Relaxed structures: Mo0.5W0.5Se2 on PtTe2

In the stack, the two sheets are strained by up to about 3% to share a cell.

The stack (Mo14Pt19Se56Te38W14), relaxed in r2SCAN+rVV10:
141
Lattice="17.383 0 0 8.6918 15.0532 0 0 0 23.7804" pbc="T T F"
Te 15.096 0.263 7.012
Te 8.234 1.057 7.012
Te 1.372 1.849 7.012
Te 11.894 2.641 7.01
Te 5.032 3.433 7.012
Te 15.553 4.226 7.013
Te 8.692 5.018 7.013
Te 19.213 5.811 7.01
Te 12.351 6.602 7.012
Te 5.49 7.394 7.011
Te 16.011 8.187 7.013
Te 9.149 8.979 7.012
Te 19.671 9.772 7.012
Te 12.809 10.563 7.01
Te 23.33 11.356 7.013
Te 16.468 12.148 7.013
Te 9.607 12.941 7.011
Te 20.127 13.733 7.011
Te 13.267 14.525 7.012
Pt 0 -0.001 8.406
Pt 10.521 0.793 8.403
Pt 3.66 1.584 8.406
Pt 14.181 2.377 8.404
Pt 7.319 3.169 8.406
Pt 17.841 3.962 8.405
Pt 10.979 4.753 8.406
Pt 4.118 5.546 8.403
Pt 14.639 6.339 8.408
Pt 7.776 7.13 8.407
Pt 18.298 7.922 8.404
Pt 11.436 8.715 8.404
Pt 21.957 9.507 8.407
Pt 15.095 10.299 8.405
Pt 8.234 11.092 8.405
Pt 18.756 11.884 8.406
Pt 11.894 12.676 8.403
Pt 22.415 13.469 8.405
Pt 15.554 14.261 8.407
Te 12.806 0.53 9.8
Te 5.946 1.32 9.801
Te 16.468 2.119 9.79
Te 9.604 2.9 9.797
Te 2.75 3.698 9.798
Te 13.268 4.487 9.8
Te 6.397 5.285 9.794
Te 16.925 6.076 9.8
Te 10.069 6.865 9.789
Te 20.585 7.655 9.801
Te 13.72 8.451 9.8
Te 6.864 9.249 9.798
Te 17.379 10.033 9.788
Te 10.524 10.829 9.8
Te 21.047 11.615 9.797
Te 14.179 12.416 9.798
Te 24.695 13.203 9.797
Te 17.847 14.002 9.796
Te 10.981 14.781 9.793
Se 10.862 0.529 13.438
Se 7.761 1.604 13.442
Se 4.656 2.68 13.439
Se 13.349 2.678 13.443
Se 10.246 3.76 13.447
Se 18.928 3.754 13.448
Se 15.828 4.827 13.439
Se 4.035 5.902 13.437
Se 12.725 5.908 13.444
Se 18.316 6.982 13.443
Se 6.518 8.049 13.448
Se 15.214 8.054 13.441
Se 12.103 9.13 13.442
Se 20.798 9.136 13.441
Se 8.998 10.204 13.441
Se 14.591 11.274 13.445
Se 23.281 11.281 13.44
Se 11.487 12.359 13.441
Se 20.172 12.36 13.446
Se 8.387 13.432 13.446
Se 13.968 14.507 13.438
Se 22.663 14.504 13.444
Se 2.172 0.534 13.454
Se 16.451 1.599 13.455
Se 7.145 4.826 13.453
Se 9.618 6.981 13.457
Se 17.696 10.208 13.461
Se 17.066 13.427 13.452
Mo 0.306 0.168 15.123
W 9.007 0.171 15.116
Mo 5.892 1.244 15.115
W 14.593 1.245 15.118
W 2.8 2.324 15.118
Mo 11.48 2.319 15.116
W 8.388 3.395 15.118
Mo 17.064 3.395 15.12
Mo 5.272 4.469 15.116
W 13.973 4.472 15.115
Mo 10.86 5.547 15.121
W 19.561 5.548 15.114
W 7.765 6.621 15.123
Mo 16.447 6.619 15.115
Mo 4.649 7.695 15.115
W 13.354 7.699 15.115
Mo 10.237 8.772 15.119
W 18.943 8.773 15.119
W 7.144 9.847 15.115
Mo 15.826 9.844 15.121
W 12.732 10.923 15.114
Mo 21.413 10.923 15.116
Mo 9.618 11.996 15.116
W 18.32 12 15.123
Mo 15.202 13.071 15.118
W 23.909 13.073 15.115
W 12.113 14.15 15.117
Mo 20.792 14.148 15.116
Se 2.174 0.529 16.788
Se 10.863 0.529 16.788
Se 7.76 1.603 16.786
Se 16.451 1.603 16.792
Se 4.656 2.679 16.789
Se 13.347 2.679 16.786
Se 10.244 3.753 16.79
Se 18.934 3.754 16.787
Se 7.139 4.829 16.788
Se 15.83 4.83 16.789
Se 4.034 5.905 16.787
Se 12.727 5.905 16.786
Se 9.622 6.98 16.792
Se 18.314 6.98 16.786
Se 6.517 8.055 16.787
Se 15.21 8.054 16.789
Se 12.106 9.13 16.786
Se 20.798 9.131 16.789
Se 9 10.206 16.789
Se 17.693 10.205 16.79
Se 14.588 11.28 16.79
Se 23.281 11.28 16.785
Se 11.486 12.356 16.786
Se 20.177 12.357 16.79
Se 8.38 13.43 16.79
Se 17.071 13.432 16.788
Se 13.968 14.507 16.789
Se 22.66 14.506 16.786
